Relaxed structures from a DFT study of these cases:
- tricarbonyl(2,3-dimethylbutadiene)ruthenium adsorbed on a full inhibitor layer of butylphosphonic acid (bound by BuPO3H2 + OH* → PC4H10O3* + H2O; 3.4 per nm²) on amorphous SiO2 with 4.1 OH per nm²
- the reaction [C4H10O3P]* + Ru(dmbd)(CO)3 → [C4H10O3P]Ru(dmbd)(CO)2* + CO (Ru(dmbd)(CO)3 = tricarbonyl(2,3-dimethylbutadiene)ruthenium) at a full inhibitor layer of butylphosphonic acid (bound by BuPO3H2 + OH* → PC4H10O3* + H2O; 3.4 per nm²) on amorphous SiO2 with 4.1 OH per nm²
- the reaction Ru(dmbd)(CO)3 → Ru(dmbd)(CO)2* + CO (Ru(dmbd)(CO)3 = tricarbonyl(2,3-dimethylbutadiene)ruthenium) at a full inhibitor layer of butylphosphonic acid (bound by BuPO3H2 + OH* → PC4H10O3* + H2O; 3.4 per nm²) on amorphous SiO2 with 4.1 OH per nm²
- the reaction O-H* + Ru(dmbd)(CO)3 → O-Ru(CO)3(dmbd·H)* (Ru(dmbd)(CO)3 = tricarbonyl(2,3-dimethylbutadiene)ruthenium) at a full inhibitor layer of butylphosphonic acid (bound by BuPO3H2 + OH* → PC4H10O3* + H2O; 3.4 per nm²) on amorphous SiO2 with 4.1 OH per nm²
- tricarbonyl(2,3-dimethylbutadiene)ruthenium adsorbed on a full inhibitor layer of butylphosphonic acid (bound by BuPO3H2 + OH* → PC4H10O3* + H2O; 3.4 per nm²), less one molecule per cell, on amorphous SiO2 with 4.1 OH per nm²
- the reaction [C4H10O3P]* + Ru(dmbd)(CO)3 → [C4H10O3P]Ru(dmbd)(CO)2* + CO (Ru(dmbd)(CO)3 = tricarbonyl(2,3-dimethylbutadiene)ruthenium) at a full inhibitor layer of butylphosphonic acid (bound by BuPO3H2 + OH* → PC4H10O3* + H2O; 3.4 per nm²), less one molecule per cell, on amorphous SiO2 with 4.1 OH per nm²
- the reaction O-H* + Ru(dmbd)(CO)3 → O-Ru(CO)3(dmbd·H)* (Ru(dmbd)(CO)3 = tricarbonyl(2,3-dimethylbutadiene)ruthenium) at a full inhibitor layer of butylphosphonic acid (bound by BuPO3H2 + OH* → PC4H10O3* + H2O; 3.4 per nm²), less one molecule per cell, on amorphous SiO2 with 4.1 OH per nm²
- the reaction Ru(dmbd)(CO)3 → Ru(dmbd)(CO)2* + CO (Ru(dmbd)(CO)3 = tricarbonyl(2,3-dimethylbutadiene)ruthenium) at a full inhibitor layer of butylphosphonic acid (bound by BuPO3H2 + OH* → PC4H10O3* + H2O; 3.4 per nm²), less one molecule per cell, on amorphous SiO2 with 4.1 OH per nm²

They can include metastable forms and reference structures, such as a clean host or a free molecule. Learned potentials proposed many of the starting structures, and made any amorphous part.

A slab (C16H48O68P4Si29), relaxed in r2SCAN+rVV10 with the first 34 atoms held:
165
Lattice="12.0481 0 0 -0.1842 12.0409 0 0 0 30" pbc="T T F"
H 6.495 8.504 6
H 1.397 2.37 6.221
H 5.891 4.253 6.189
H 11.44 11.547 6.236
O 0.269 11.591 6.618
O 0.771 2.226 6.933
O 8.161 3.645 7.092
H 10.633 4.226 7.212
Si 6.606 3.958 7.436
Si 6.571 8.685 7.449
Si 0.771 0.764 7.654
O 7.192 10.182 7.744
H 2.94 4.14 7.884
Si 9.444 3.98 8.027
O 5.941 2.668 8.148
O 7.549 7.546 8.092
O 5.076 8.57 8.086
O 2.237 0.405 8.21
O 6.488 5.182 8.481
O 9.145 0.083 8.704
O 11.695 0.874 8.784
O 9.067 5.368 8.81
O 3.884 10.753 8.875
O 9.703 2.679 8.951
Si 7.654 6.183 8.968
Si 7.948 10.878 9.001
Si 3.326 0.06 9.346
Si 10.2 1.178 9.301
Si 4.285 9.267 9.312
O 8.806 9.659 9.647
O 2.968 8.441 9.835
O 6.863 11.426 10.101
O 5.329 9.28 10.562
O 2.308 11.819 10.685
Si 3.01 4.296 9.33
O 3.012 5.891 9.465
O 4.47 1.164 9.66
Si 5.36 2.516 9.663
O 4.377 3.744 9.99
O 1.798 3.6 10.155
O 7.318 6.461 10.519
Si 2.86 7.024 10.574
O 6.532 2.629 10.787
O 10.346 1.104 10.902
Si 9.19 9.48 11.217
O 1.415 6.805 11.283
O 10.67 10.027 11.48
O 11.727 3.287 11.558
O 4.143 7.028 11.58
Si 1.295 3.315 11.671
O 9.023 7.969 11.742
Si 7.093 11.493 11.708
O 9.034 3.172 11.781
Si 10.451 2.368 11.924
Si 4.987 8.392 11.923
O 7.949 0.866 12.04
Si 7.595 2.439 11.996
Si 7.683 7.076 11.96
Si 2.006 0.292 12.134
O 8.166 10.361 12.109
O 1.963 1.927 12.215
O 0.317 11.825 12.346
O 6.437 7.977 12.504
O 1.698 4.583 12.642
Si 1.157 6.122 12.732
O 5.851 11.328 12.73
Si 11.427 10.605 12.781
O 3.992 9.243 12.871
O 8.011 5.921 13.023
O 11.678 6.157 13.295
O 0.264 9.353 13.294
O 2.738 11.605 13.259
O 10.763 1.802 13.395
O 7.04 2.77 13.485
O 1.92 7.157 13.747
O 10.376 11.221 13.879
Si 3.363 10.272 13.952
H 4.327 5.618 14.255
Si 1.132 8.474 14.341
O 5.083 6.197 14.409
H 7.935 10.284 14.415
Si 5.938 11.304 14.388
Si 10.283 0.697 14.454
Si 8.523 5.633 14.524
O 9.155 4.166 14.604
O 8.736 0.988 14.767
Si 7.375 1.875 14.816
O 6.203 0.773 14.931
Si 11.283 6.489 14.854
O 2.268 9.487 14.877
O 7.106 10.316 14.902
O 4.542 10.717 14.943
O 9.69 6.704 14.967
O 0.027 7.837 15.355
H 9.524 3.945 15.518
O 7.282 5.907 15.557
O 11.173 0.887 15.795
O 11.857 5.261 15.753
P 5.734 5.973 15.847
O 7.353 2.81 16.136
H 5.822 8.329 16.079
H 3.402 7.547 16.424
H 11.368 10.227 16.437
O 5.173 4.797 16.538
C 5.532 7.503 16.738
H 0.827 11.086 16.763
O 10.123 3.846 16.946
P 11.453 4.5 17.096
H 4.005 9.812 17.216
C -0.155 10.837 17.179
P 11.166 0.333 17.294
H 5.102 3.242 17.321
C 4.101 7.662 17.259
O 0.586 3.545 17.36
H 6.253 7.486 17.561
O 9.542 11.923 17.633
O 5.467 2.426 17.741
P 7.033 2.493 17.667
H 0.271 2.607 17.694
H 8.948 0.519 17.838
H 7.65 4.772 17.837
C 3.852 9.006 17.938
H 3.888 6.845 17.956
O 7.649 1.226 18.126
H 10.673 6.491 18.104
O 11.787 1.353 18.18
H 2.796 9.046 18.224
H 0.426 9.079 18.239
C 11.471 5.78 18.35
H 0.373 6.318 18.261
C 0.003 10.06 18.489
C 7.581 3.953 18.555
H 8.601 3.738 18.876
H 5.776 9.331 18.906
H 11.065 9.865 18.922
H 1.84 11.034 19.036
C 4.718 9.248 19.167
H 5.671 4.518 19.385
C 0.898 10.747 19.516
C 6.693 4.345 19.734
H 7.254 6.418 19.69
H 4.442 10.182 19.66
H 10.384 4.628 19.818
C 11.293 5.236 19.767
H 0.433 11.68 19.841
H 4.612 8.438 19.894
H 0.076 4.564 20.002
C 7.209 5.603 20.424
H 1.697 8.938 20.412
H 6.639 3.523 20.456
H 10.379 7.012 20.558
H 0.072 6.969 20.729
C 1.181 9.854 20.715
H 8.24 5.439 20.757
C 11.219 6.352 20.802
H 0.254 9.56 21.214
H 5.312 6.191 21.29
H 1.809 10.359 21.449
C 6.345 6.021 21.604
H 6.709 6.941 22.063
C 11.067 5.823 22.221
H 10.158 5.226 22.324
H 6.331 5.245 22.373
H 11.911 5.185 22.492
H 11.016 6.636 22.946

A slab (C16H48O68P4Si29), relaxed in r2SCAN+rVV10 with the first 34 atoms held:
165
Lattice="12.0481 0 0 -0.1842 12.0409 0 0 0 30" pbc="T T F"
H 6.495 8.504 6
H 1.397 2.37 6.221
H 5.891 4.253 6.189
H 11.44 11.547 6.236
O 0.269 11.591 6.618
O 0.771 2.226 6.933
O 8.161 3.645 7.092
H 10.633 4.226 7.212
Si 6.606 3.958 7.436
Si 6.571 8.685 7.449
Si 0.771 0.764 7.654
O 7.192 10.182 7.744
H 2.94 4.14 7.884
Si 9.444 3.98 8.027
O 5.941 2.668 8.148
O 7.549 7.546 8.092
O 5.076 8.57 8.086
O 2.237 0.405 8.21
O 6.488 5.182 8.481
O 9.145 0.083 8.704
O 11.695 0.874 8.784
O 9.067 5.368 8.81
O 3.884 10.753 8.875
O 9.703 2.679 8.951
Si 7.654 6.183 8.968
Si 7.948 10.878 9.001
Si 3.326 0.06 9.346
Si 10.2 1.178 9.301
Si 4.285 9.267 9.312
O 8.806 9.659 9.647
O 2.968 8.441 9.835
O 6.863 11.426 10.101
O 5.329 9.28 10.562
O 2.308 11.819 10.685
Si 3.006 4.306 9.334
O 2.992 5.899 9.499
O 4.466 1.168 9.659
Si 5.356 2.52 9.664
O 4.375 3.752 9.981
O 1.796 3.612 10.161
O 7.319 6.456 10.52
Si 2.855 7.038 10.604
O 6.516 2.636 10.8
O 10.325 1.088 10.901
Si 9.218 9.473 11.205
O 1.416 6.836 11.339
O 10.715 9.99 11.443
O 11.714 3.282 11.525
O 4.138 7.048 11.611
O 9.025 3.179 11.734
Si 1.28 3.324 11.67
O 9.035 7.96 11.729
Si 7.115 11.467 11.716
Si 10.434 2.374 11.89
Si 4.987 8.42 11.934
Si 7.59 2.453 12
Si 7.683 7.09 11.954
Si 2.001 0.306 12.128
O 7.896 0.87 12.083
O 8.231 10.383 12.084
O 1.956 1.94 12.211
O 0.307 11.848 12.314
O 6.443 7.997 12.492
O 1.637 4.589 12.662
Si 11.439 10.608 12.742
O 5.897 11.191 12.747
Si 1.133 6.132 12.775
O 3.962 9.256 12.871
O 7.989 5.937 13.036
O 11.651 6.195 13.35
O 0.312 9.377 13.261
O 2.717 11.618 13.263
O 10.714 1.832 13.373
O 7.137 2.843 13.505
O 1.907 7.15 13.816
O 10.378 11.224 13.822
Si 3.357 10.296 13.961
Si 10.285 0.684 14.407
H 4.04 6.698 14.399
Si 1.129 8.511 14.351
Si 5.94 11.316 14.396
Si 8.419 5.769 14.579
O 4.93 6.947 14.693
O 6.185 0.829 14.778
O 8.778 1.022 14.848
Si 7.393 1.893 14.812
O 9.017 4.302 14.826
Si 11.202 6.604 14.872
O 2.272 9.502 14.903
O 4.533 10.749 14.943
O 9.608 6.84 14.963
O 7.177 10.456 14.982
O -0.021 7.935 15.355
O 5.114 4.518 15.454
O 7.129 6.153 15.527
O 11.309 0.823 15.659
H 9.381 4.095 15.721
P 5.578 5.9 15.697
O 11.696 5.405 15.861
H 7.437 10.705 15.875
O 7.299 2.696 16.221
H 5.004 3.382 16.633
H 3.249 7.264 16.892
H 0.532 10.904 16.95
P 11.709 0.915 17.172
O 10.218 3.878 17.195
O 0.858 1.786 17.336
P 11.395 4.81 17.298
H 3.252 5.552 17.31
C 5.203 6.489 17.342
O 5.081 2.709 17.367
P 6.548 2.169 17.544
H 5.647 7.48 17.476
H 10.934 10.691 17.544
H 0.78 3.132 17.587
C 3.686 6.523 17.57
H 10.25 2.359 17.738
C 11.848 11.28 17.674
O 6.66 0.722 17.771
O 0.652 4.176 17.795
H 10.281 6.805 17.933
O 10.44 1.394 17.951
H 5.689 5.802 18.041
C 11.075 6.196 18.378
H -0.066 6.81 18.395
H 7.357 4.204 18.464
H 1.612 9.477 18.656
C 7.307 3.17 18.827
H 8.338 2.826 18.941
C 3.3 6.87 19.007
H 2.213 6.99 19.044
C 0.359 11.163 19.09
H 0.01 9.05 19.23
H 1.191 11.864 19.207
H 3.725 7.843 19.276
C 0.84 9.747 19.386
H 3.313 4.835 19.747
H 9.738 5.2 19.742
C 10.688 5.741 19.789
H 11.641 11.456 19.815
H 5.509 3.349 20.005
C 3.716 5.813 20.022
H 4.802 5.721 20.091
C 6.561 3.091 20.156
H 11.434 5.03 20.158
H 9.874 7.648 20.371
H 6.578 2.059 20.52
H 7.171 5.043 20.812
C 10.575 6.905 20.767
H 11.546 7.406 20.836
C 1.387 9.599 20.798
H 3.353 6.063 21.021
H 1.744 8.585 20.987
H 2.224 10.282 20.963
C 7.166 4.017 21.204
H 8.217 3.748 21.359
H 0.62 9.828 21.541
H 9.134 6.012 22.12
C 10.129 6.46 22.153
H 5.374 4.266 22.395
C 6.42 3.978 22.529
H 10.813 5.714 22.563
H 10.095 7.3 22.848
H 6.433 2.972 22.954
H 6.863 4.655 23.262

A slab (C25H58O71P4RuSi29), relaxed in r2SCAN+rVV10 with the first 34 atoms held:
188
Lattice="12.0481 0 0 -0.1842 12.0409 0 0 0 32.5" pbc="T T F"
H 6.495 8.504 6
H 1.397 2.37 6.221
H 5.891 4.253 6.189
H 11.44 11.547 6.236
O 0.269 11.591 6.618
O 0.771 2.226 6.933
O 8.161 3.645 7.092
H 10.633 4.226 7.212
Si 6.606 3.958 7.436
Si 6.571 8.685 7.449
Si 0.771 0.764 7.654
O 7.192 10.182 7.744
H 2.94 4.14 7.884
Si 9.444 3.98 8.027
O 5.941 2.668 8.148
O 7.549 7.546 8.092
O 5.076 8.57 8.086
O 2.237 0.405 8.21
O 6.488 5.182 8.481
O 9.145 0.083 8.704
O 11.695 0.874 8.784
O 9.067 5.368 8.81
O 3.884 10.753 8.875
O 9.703 2.679 8.951
Si 7.654 6.183 8.968
Si 7.948 10.878 9.001
Si 3.326 0.06 9.347
Si 10.2 1.178 9.301
Si 4.285 9.267 9.312
O 8.806 9.659 9.647
O 2.968 8.441 9.835
O 6.863 11.426 10.101
O 5.329 9.28 10.562
O 2.308 11.819 10.685
Si 2.985 4.312 9.327
O 3.024 5.906 9.473
O 4.477 1.163 9.667
Si 5.344 2.532 9.655
O 4.335 3.736 9.984
O 1.756 3.654 10.154
O 7.327 6.458 10.526
Si 2.867 7.033 10.585
O 6.523 2.754 10.754
O 10.326 1.082 10.902
Si 9.221 9.482 11.203
O 1.418 6.828 11.285
O 10.738 9.951 11.408
O 11.712 3.265 11.569
O 4.132 7.052 11.614
O 9.064 3.193 11.735
Si 1.274 3.335 11.67
Si 7.122 11.493 11.732
O 9.008 7.983 11.759
O 7.849 0.937 11.948
Si 10.445 2.342 11.924
Si 7.599 2.517 11.931
Si 4.985 8.419 11.935
Si 7.678 7.081 11.97
Si 1.975 0.325 12.106
O 8.285 10.446 12.081
O 1.967 1.955 12.189
O 0.275 11.871 12.245
O 6.423 7.965 12.52
O 1.627 4.603 12.658
Si 1.118 6.147 12.721
Si 11.48 10.586 12.686
O 3.993 9.284 12.873
O 6.013 11.223 12.885
O 8.002 5.917 13.043
O 11.614 6.277 13.216
O 0.403 9.385 13.173
O 2.653 11.616 13.242
O 10.728 1.751 13.398
O 7.134 2.909 13.441
O 1.897 7.13 13.783
O 10.449 11.142 13.824
Si 3.333 10.32 13.933
Si 1.151 8.506 14.302
Si 10.176 0.574 14.352
O 8.601 0.835 14.473
Si 8.548 5.602 14.521
Si 5.927 11.404 14.548
O 9.328 4.193 14.575
H 4.189 6.135 14.582
Si 7.378 1.882 14.678
O 6.053 0.986 14.809
Si 11.233 6.61 14.773
O 5.056 6.412 14.909
O 2.287 9.483 14.882
O 4.44 10.867 14.924
O 9.64 6.74 14.986
O -0.045 7.965 15.276
H 9.723 3.937 15.432
O 6.948 10.712 15.533
O 5.33 3.956 15.568
O 11.895 5.38 15.613
O 7.299 5.674 15.589
P 5.775 5.347 15.835
O 10.761 0.736 15.856
O 1.062 1.653 16.142
O 7.726 2.637 16.108
H 11.843 10.568 16.274
H 1.218 2.986 16.695
H 1.396 11.125 16.742
P 0.002 0.805 16.759
H 5.456 2.988 16.824
P 11.888 4.657 17.014
H 8.392 9.267 16.958
C 0.341 11.148 17.024
O 10.692 3.755 17.099
O 1.201 3.937 17.135
O 4.543 8.538 17.145
H 3.421 6.178 17.248
C 5.328 9.354 17.337
C 4.65 11.88 17.364
O 3.776 0.244 17.465
P 7.297 2.119 17.533
C 5.517 5.767 17.549
O 5.771 2.454 17.63
Ru 6.359 10.853 17.569
O 7.622 0.676 17.747
H 5.89 6.772 17.733
H 8.903 10.792 17.71
C 8.294 9.896 17.843
H 11.108 2.287 17.9
H 3.748 4.571 17.861
C 4.046 5.618 17.95
H 11.11 6.678 17.958
H 8.218 7.33 18.021
O 11.48 1.385 18.108
H 6.144 5.08 18.125
H 0.803 6.496 18.133
C 11.897 5.966 18.231
H 0.388 9.438 18.278
H 8.139 4.155 18.414
C 0.149 10.502 18.4
H 9.195 2.797 18.739
C 8.15 3.11 18.741
H 11.147 10.539 18.698
C 8.221 7.69 19.052
C 8.554 9.163 19.1
H 2.058 11.166 19.13
C 3.765 6.112 19.368
H 3.988 7.183 19.431
C 6.068 10.802 19.409
H 9.104 11.776 19.446
H 7.227 7.489 19.472
C 1.032 11.084 19.498
H 2.691 6.007 19.556
H 8.927 7.076 19.617
H 0.889 0.061 19.728
H 10.686 5.011 19.727
C 11.68 5.466 19.658
H 0.352 4.673 19.892
C 7.536 2.947 20.133
H 6.473 3.202 20.103
C 8.959 9.752 20.25
H 7.596 1.895 20.435
H 4.334 4.284 20.383
C 4.531 5.358 20.446
H 5.61 5.506 20.353
H 11.166 7.43 20.374
C 9.196 11.228 20.382
O 5.86 10.743 20.536
H 1.445 9.242 20.557
C 11.804 6.591 20.679
H 0.781 6.974 20.663
H 8.208 4.862 20.835
C 1.014 10.226 20.755
H 10.188 11.433 20.801
H -0.007 10.068 21.112
H 8.476 11.656 21.091
H 9.299 3.54 21.211
C 8.239 3.817 21.168
H 4.244 5.695 21.443
H 8.972 7.944 21.471
C 9.081 9.023 21.555
H 1.587 10.685 21.563
H 10.043 9.23 22.037
H 10.402 5.809 22.135
C 11.441 6.145 22.087
H 8.312 9.376 22.254
H 0.023 5.313 22.41
C 7.613 3.695 22.549
H 6.563 3.997 22.529
H 11.561 6.956 22.806
H 7.655 2.664 22.907
H 8.127 4.324 23.278

A slab (C25H58O71P4RuSi29), relaxed in r2SCAN+rVV10 with the first 34 atoms held:
188
Lattice="12.0481 0 0 -0.1842 12.0409 0 0 0 32.5" pbc="T T F"
H 6.495 8.504 6
H 1.397 2.37 6.221
H 5.891 4.253 6.189
H 11.44 11.547 6.236
O 0.269 11.591 6.618
O 0.771 2.226 6.933
O 8.161 3.645 7.092
H 10.633 4.226 7.212
Si 6.606 3.958 7.436
Si 6.571 8.685 7.449
Si 0.771 0.764 7.654
O 7.192 10.182 7.744
H 2.94 4.14 7.884
Si 9.444 3.98 8.027
O 5.941 2.668 8.148
O 7.549 7.546 8.092
O 5.076 8.57 8.086
O 2.237 0.405 8.21
O 6.488 5.182 8.481
O 9.145 0.083 8.704
O 11.695 0.874 8.784
O 9.067 5.368 8.81
O 3.884 10.753 8.875
O 9.703 2.679 8.951
Si 7.654 6.183 8.968
Si 7.948 10.878 9.001
Si 3.326 0.06 9.347
Si 10.2 1.178 9.301
Si 4.285 9.267 9.312
O 8.806 9.659 9.647
O 2.968 8.441 9.835
O 6.863 11.426 10.101
O 5.329 9.28 10.562
O 2.308 11.819 10.685
Si 2.99 4.312 9.327
O 3.015 5.905 9.48
O 4.473 1.165 9.666
Si 5.345 2.531 9.655
O 4.344 3.742 9.982
O 1.766 3.639 10.149
O 7.327 6.455 10.527
Si 2.863 7.035 10.59
O 6.522 2.736 10.757
O 10.328 1.086 10.9
Si 9.223 9.478 11.202
O 1.416 6.831 11.297
O 10.737 9.948 11.417
O 11.711 3.283 11.546
O 4.132 7.052 11.615
O 9.058 3.199 11.721
Si 1.273 3.334 11.663
Si 7.125 11.491 11.734
O 9.011 7.978 11.754
Si 10.444 2.359 11.905
Si 7.599 2.512 11.936
Si 4.985 8.421 11.936
O 7.86 0.931 11.969
Si 7.679 7.081 11.97
Si 1.971 0.318 12.106
O 8.285 10.439 12.08
O 1.949 1.949 12.193
O 0.277 11.854 12.255
O 6.425 7.968 12.517
O 1.637 4.597 12.652
Si 1.127 6.141 12.733
Si 11.467 10.58 12.704
O 3.986 9.28 12.874
O 6.02 11.214 12.888
O 8.007 5.924 13.049
O 0.367 9.369 13.209
O 2.655 11.617 13.244
O 11.629 6.245 13.252
O 10.737 1.774 13.375
O 7.14 2.914 13.442
O 1.906 7.13 13.789
O 10.432 11.161 13.825
Si 3.331 10.318 13.936
Si 10.204 0.607 14.347
Si 1.146 8.496 14.323
O 8.636 0.88 14.525
Si 8.538 5.608 14.533
H 4.178 6.201 14.531
O 9.297 4.189 14.597
Si 5.935 11.407 14.551
Si 7.383 1.899 14.692
O 6.064 0.991 14.794
Si 11.243 6.575 14.81
O 5.054 6.454 14.853
O 2.277 9.491 14.888
O 4.448 10.862 14.917
O 9.648 6.727 15.005
O -0.025 7.926 15.311
H 9.679 3.937 15.464
O 5.301 3.992 15.506
O 7.275 5.703 15.586
O 6.949 10.736 15.558
O 11.879 5.336 15.663
O 10.901 0.817 15.786
P 5.743 5.38 15.792
O 7.679 2.666 16.127
H 0.684 10.715 16.69
O 1.077 1.495 16.757
H 5.388 3.025 16.769
H 10.994 10.542 16.945
P 11.869 0.735 17.012
H 8.403 9.4 17.032
H 1.106 2.886 17.051
O 10.569 3.751 17.106
P 11.78 4.638 17.078
H 3.346 6.219 17.114
O 4.516 8.57 17.118
O 3.729 0.298 17.348
O 1.07 3.912 17.31
C 5.295 9.388 17.329
C -0.151 11.026 17.328
C 4.599 11.92 17.308
P 7.209 2.171 17.546
C 5.427 5.79 17.5
O 5.679 2.498 17.589
Ru 6.303 10.896 17.589
H 3.638 4.605 17.729
H 5.801 6.789 17.707
O 7.538 0.735 17.796
C 3.939 5.65 17.837
H 10.769 2.262 17.928
C 8.237 9.977 17.943
H 8.829 10.893 17.905
H 10.899 6.649 17.959
H 8.109 7.414 17.985
H 6.021 5.091 18.095
H 0.602 6.563 18.113
O 11.018 1.334 18.195
C 11.726 5.989 18.248
H 7.983 4.234 18.429
H 2.231 10.524 18.718
H 9.056 2.906 18.81
C 8.007 3.193 18.769
H -0.03 9.516 18.829
C 0.089 10.605 18.78
C 8.117 7.711 19.036
H 1.787 0.026 19.247
C 3.598 6.135 19.245
C 8.44 9.182 19.173
H 3.81 7.207 19.323
C 1.453 10.986 19.336
H 2.519 6.021 19.387
C 5.936 10.86 19.412
H 11.348 11.02 19.409
H 7.129 7.478 19.452
H 8.832 7.07 19.557
C 11.567 5.538 19.699
H 9.015 11.773 19.679
H 10.589 5.061 19.821
H 0.269 4.775 19.935
C 7.354 3.032 20.144
H 6.285 3.253 20.078
H 4.14 4.305 20.271
C 4.324 5.38 20.35
H 5.405 5.539 20.305
H 10.999 7.498 20.389
C 8.788 9.712 20.368
H 7.439 1.988 20.463
O 5.672 10.798 20.527
H 0.653 7.134 20.577
C 8.998 11.181 20.592
C 11.698 6.703 20.674
H 7.947 4.978 20.837
C 1.617 10.552 20.785
H 1.496 9.47 20.885
H 9.931 11.363 21.138
C 7.998 3.939 21.186
H 2.602 10.814 21.174
H 8.198 11.578 21.231
H 9.063 3.694 21.267
H 3.991 5.708 21.336
H 0.867 11.027 21.423
H 8.749 7.842 21.49
C 8.879 8.913 21.633
C 11.451 6.282 22.115
H 9.843 9.074 22.13
H 10.438 5.89 22.239
H 8.113 9.245 22.345
H 0.1 5.498 22.419
C 7.331 3.818 22.548
H 6.274 4.086 22.489
H 11.568 7.12 22.803
H 7.393 2.793 22.922
H 7.802 4.472 23.284

A slab (C24H58O70P4RuSi29), relaxed in r2SCAN+rVV10 with the first 34 atoms held:
186
Lattice="12.0481 0 0 -0.1842 12.0409 0 0 0 32.5" pbc="T T F"
H 6.495 8.504 6
H 1.397 2.37 6.221
H 5.891 4.253 6.189
H 11.44 11.547 6.236
O 0.269 11.591 6.618
O 0.771 2.226 6.933
O 8.161 3.645 7.092
H 10.633 4.226 7.212
Si 6.606 3.958 7.436
Si 6.571 8.685 7.449
Si 0.771 0.764 7.654
O 7.192 10.182 7.744
H 2.94 4.14 7.884
Si 9.444 3.98 8.027
O 5.941 2.668 8.148
O 7.549 7.546 8.092
O 5.076 8.57 8.086
O 2.237 0.405 8.21
O 6.488 5.182 8.481
O 9.145 0.083 8.704
O 11.695 0.874 8.784
O 9.067 5.368 8.81
O 3.884 10.753 8.875
O 9.703 2.679 8.951
Si 7.654 6.183 8.968
Si 7.948 10.878 9.001
Si 3.326 0.06 9.347
Si 10.2 1.178 9.301
Si 4.285 9.267 9.312
O 8.806 9.659 9.647
O 2.968 8.441 9.835
O 6.863 11.426 10.101
O 5.329 9.28 10.562
O 2.308 11.819 10.685
Si 2.993 4.306 9.328
O 3.015 5.9 9.47
O 4.475 1.163 9.665
Si 5.351 2.527 9.663
O 4.353 3.742 9.984
O 1.771 3.626 10.149
O 7.327 6.454 10.527
Si 2.86 7.029 10.583
O 6.514 2.698 10.795
O 10.341 1.095 10.901
Si 9.188 9.475 11.215
O 1.418 6.815 11.292
O 10.691 9.98 11.43
O 11.723 3.275 11.578
O 4.132 7.044 11.6
O 9.056 3.192 11.737
Si 1.288 3.329 11.67
Si 7.112 11.507 11.712
O 9.002 7.973 11.762
Si 10.448 2.357 11.923
Si 4.983 8.405 11.93
O 7.921 0.911 11.974
Si 7.61 2.486 11.966
Si 7.674 7.063 11.979
Si 1.975 0.316 12.107
O 8.204 10.398 12.106
O 1.965 1.943 12.198
O 0.275 11.864 12.259
O 6.418 7.954 12.521
O 1.676 4.588 12.648
Si 1.151 6.126 12.736
Si 11.48 10.575 12.696
O 5.909 11.334 12.788
O 4.004 9.281 12.874
O 8.002 5.909 13.05
O 0.408 9.369 13.142
O 2.662 11.612 13.244
O 11.658 6.203 13.262
O 10.724 1.761 13.397
O 7.16 2.827 13.495
O 1.921 7.135 13.776
Si 3.322 10.302 13.934
O 10.462 11.135 13.851
Si 1.15 8.495 14.289
Si 10.26 0.588 14.386
Si 5.852 11.432 14.435
O 9.331 4.137 14.51
Si 8.587 5.556 14.514
O 8.663 0.749 14.566
Si 7.459 1.846 14.76
Si 11.282 6.565 14.821
O 6.138 0.932 14.894
O 2.271 9.487 14.873
O 4.445 10.854 14.918
O 9.688 6.679 14.985
H 4.166 6.168 15.087
H 7.867 10.666 15.104
O 5.092 6.417 15.2
O 6.928 10.489 15.213
O -0.047 7.969 15.252
H 9.786 3.885 15.373
O 7.378 5.653 15.608
O -0.036 5.451 15.744
O 10.957 0.797 15.824
H 0.27 10.66 15.886
O 5.403 4.026 16.033
P 5.913 5.419 16.12
O 7.79 2.57 16.186
O 1.068 3.486 16.679
O 10.543 3.645 16.727
P 11.847 4.35 16.867
H 11.006 10.045 16.885
C -0.138 10.664 16.901
H 0.96 2.526 17.043
H 7.987 8.624 17.107
P 11.602 0.317 17.188
H 5.635 2.984 17.177
O 4.254 8.583 17.363
C 5.105 9.367 17.473
O 0.679 1.188 17.592
P 7.486 1.984 17.633
H 1.093 9.068 17.6
H 8.874 10.05 17.601
Ru 6.268 10.72 17.624
O 7.801 0.508 17.708
H 1.852 10.643 17.7
C 4.698 11.823 17.691
O 3.848 0.262 17.84
C 5.971 6.02 17.798
H 6.268 7.072 17.788
C 7.971 9.454 17.831
O 5.992 2.335 17.88
C 0.913 10.114 17.868
H 9.501 0.262 17.965
H 3.836 6.241 18.009
O 10.447 0.352 18.244
H 6.79 5.469 18.272
C -0.066 5.234 18.418
H 0.819 5.877 18.367
H 8.302 3.975 18.52
H 11.107 5.888 18.5
H 9.518 2.725 18.554
C 4.666 5.804 18.569
H 4.47 4.73 18.65
C 8.47 2.925 18.778
H 8.836 6.983 18.907
H 10.067 8.196 19.183
C 8.057 8.948 19.24
C 0.548 10.203 19.344
C 9.07 7.874 19.506
H 11.614 9.751 19.519
H 11.248 3.564 19.58
H 0.942 3.704 19.556
C 0.02 4.289 19.619
H 0.457 11.255 19.633
C 6.254 10.543 19.691
H 4.855 7.509 19.869
C 4.715 6.427 19.963
H 1.683 8.46 19.963
H 2.586 9.971 20.036
C 7.231 9.492 20.148
H 5.257 10.338 20.1
H 6.534 11.536 20.079
H 8.626 0.536 20.25
C 1.603 9.524 20.207
C 8.135 2.641 20.252
H 7.053 2.522 20.381
H 3.741 6.277 20.44
H 6.804 6.105 20.48
H 9.135 7.57 20.552
H 9.944 1.578 20.717
C 8.864 1.432 20.829
H 8.409 3.529 20.831
C 5.81 5.841 20.847
H 5.739 4.75 20.888
C -0.036 5.035 20.947
H 11.086 5.62 20.99
H 0.784 5.761 20.99
H 1.374 9.609 21.27
C 7.185 9.179 21.612
H 5.737 6.219 21.868
H 7.916 8.432 21.921
H 6.19 8.818 21.897
H 11.271 3.367 22.114
H 0.977 3.528 22.129
C 0.041 4.091 22.138
H 7.359 10.086 22.201
C 8.512 1.204 22.291
H 7.444 1.004 22.409
H 9.058 0.353 22.701
H 8.753 2.081 22.898
H -0.017 4.63 23.084
